Relaxed structures: β-Al0.75In0.25GaO3/β-Al0.75In0.5Ga0.75O3 on β-Al0.75In0.5Ga0.75O3(010)

Each layer is strained to the substrate's lattice, and an alloy is one ordered cell. In a superlattice, the layers' middles were held while the interfaces relaxed.

Bulk beta-Al0.75In0.25GaO3, strained in its (010) plane (Al0.75In0.25GaO3), relaxed in r2SCAN:
{"group": "Pm", "cell": {"a": 5.843, "b": 3.0, "c": 12.45, "beta": 102.93}, "sites": [["Al", "1a", 0.3299, 0, 0.6658], ["Al", "1b", 0.2973, 0.5, 0.1482], ["Al", "1b", 0.6786, 0.5, 0.8408], ["Ga", "1a", 0.1963, 0, 0.9057], ["Ga", "1a", 0.7835, 0, 0.0815], ["Ga", "1b", 0.2168, 0.5, 0.4205], ["Ga", "1b", 0.8146, 0.5, 0.6067], ["In", "1a", 0.6796, 0, 0.342], ["O", "1a", 0.1004, 0, 0.1488], ["O", "1a", 0.2772, 0, 0.5089], ["O", "1a", 0.4371, 0, 0.8254], ["O", "1a", 0.5407, 0, 0.1598], ["O", "1a", 0.7607, 0, 0.5196], ["O", "1a", 0.8798, 0, 0.8358], ["O", "1b", 0.1321, 0.5, 0.6687], ["O", "1b", 0.2481, 0.5, 0.9932], ["O", "1b", 0.4054, 0.5, 0.3168], ["O", "1b", 0.5686, 0.5, 0.6822], ["O", "1b", 0.7322, 0.5, 0.9935], ["O", "1b", 0.9209, 0.5, 0.3362]]}

A superlattice of the two layers (20 Al, 25 Ga, 11 In and 84 O atoms), relaxed in r2SCAN:
140
Lattice="5.843 0 0 -2.7852 12.1345 0 0 0 21.313" pbc="T T T"
O 2.977 6.288 0.005
In 0.05 8.046 0.031
Al 1.326 1.793 1.483
O 1.489 3.793 1.497
O 4.404 4.021 1.48
Ga 0.074 4.998 1.521
Al 1.669 10.277 1.493
O -1.309 12.075 1.504
O 1.538 12.113 1.479
Ga 3.038 7.307 1.552
O 1.48 8.323 1.628
O -1.196 8.149 1.703
Ga 4.361 0.998 3.003
O 0.177 1.822 2.998
O 2.716 1.928 3.018
In 3.015 4.107 3.007
O 0.188 6.15 2.971
O 2.962 6.248 3.038
O 0.264 10.041 3.013
O 2.813 10.196 3.007
Ga -1.363 11.002 2.997
Al 0.081 8.098 3.058
Al 1.325 1.798 4.5
O 1.487 3.844 4.5
O 4.444 4.079 4.5
Ga 0.096 5.102 4.5
Ga 3.07 7.362 4.5
O -1.09 8.114 4.5
O 1.422 8.278 4.5
Al 1.623 10.203 4.5
O -1.317 12.052 4.5
O 1.511 12.056 4.5
Ga 4.351 0.989 6
O 0.172 1.806 6
O 2.714 1.939 6
In 3.018 4.15 6
O 0.202 6.175 6
O 2.998 6.305 6
Al 0.073 8.079 6
O 0.255 10.016 6
O 2.813 10.143 6
Ga -1.375 10.99 6
Al 1.326 1.794 7.504
O 1.485 3.842 7.502
O 4.448 4.083 7.502
Ga 0.1 5.104 7.508
Ga 3.071 7.345 7.504
O -1.09 8.101 7.474
O 1.429 8.282 7.501
Al 1.628 10.233 7.511
O -1.315 12.058 7.494
O 1.512 12.079 7.515
Al 0.084 8.104 8.941
Ga 4.366 0.998 9.033
O 0.186 1.814 9.018
O 2.721 1.927 8.993
In 3.018 4.101 9.002
O 0.196 6.15 9.039
O 2.966 6.247 8.979
O 0.262 10.053 8.992
O 2.808 10.229 9.012
Ga -1.361 11.02 9.01
O -1.189 8.147 10.306
O 1.485 8.335 10.387
Al 1.326 1.79 10.546
O 1.493 3.783 10.529
O 4.409 4.03 10.53
Ga 0.083 5.002 10.495
Ga 3.04 7.307 10.469
Al 1.672 10.296 10.534
O -1.298 12.076 10.514
O 4.332 0.015 10.594
O 2.774 1.899 12.028
In 2.995 4.095 12.046
O 2.979 6.287 12.021
In 0.056 8.047 11.992
Al 4.368 1.008 12.075
O 0.153 1.776 12.061
O 0.198 5.923 12.088
O 0.327 10.204 12.052
O 2.844 10.248 12.054
Ga -1.344 11.081 12.055
O 4.351 0.087 13.6
Al 1.305 1.78 13.596
O 1.496 3.722 13.591
O 4.36 3.968 13.592
Ga 0.057 4.89 13.598
Ga 3.01 7.257 13.593
O -1.291 8.192 13.575
O 1.548 8.386 13.579
Al 1.704 10.355 13.6
O -1.291 12.092 13.585
Al 4.374 1.011 15.134
O 0.157 1.781 15.134
O 2.77 1.881 15.134
In 2.985 4.045 15.134
O 0.161 5.903 15.134
O 2.923 6.223 15.134
In 0.087 8.065 15.134
O 0.34 10.239 15.134
O 2.839 10.331 15.134
Ga -1.328 11.105 15.134
O 4.353 0.104 16.679
Al 1.307 1.777 16.679
O 1.489 3.723 16.679
O 4.36 3.972 16.679
Ga 0.055 4.895 16.679
Ga 3.013 7.237 16.679
O -1.295 8.179 16.679
O 1.568 8.394 16.679
Al 1.713 10.384 16.679
O -1.29 12.094 16.679
Al 4.374 1.019 18.2
O 0.155 1.79 18.211
O 2.768 1.882 18.226
In 2.983 4.058 18.213
O 0.154 5.905 18.211
O 2.925 6.23 18.226
In 0.079 8.056 18.226
O 0.341 10.226 18.201
O 2.849 10.299 18.205
Ga -1.326 11.088 18.213
O 4.351 0.046 19.688
Al 1.324 1.783 19.735
O 1.496 3.737 19.739
Ga 0.049 4.884 19.743
Al 1.707 10.336 19.738
O 4.358 3.958 19.753
Ga 3.008 7.265 19.757
O -1.302 8.209 19.772
O 1.543 8.382 19.767
O -1.296 12.088 19.754
O 0.193 5.925 21.245
Ga 4.363 1.016 21.261
O 0.19 1.816 21.272
O 2.715 1.923 21.3
In 2.981 4.109 21.289
O 0.325 10.201 21.284
O 2.841 10.241 21.284
Ga -1.346 11.076 21.281
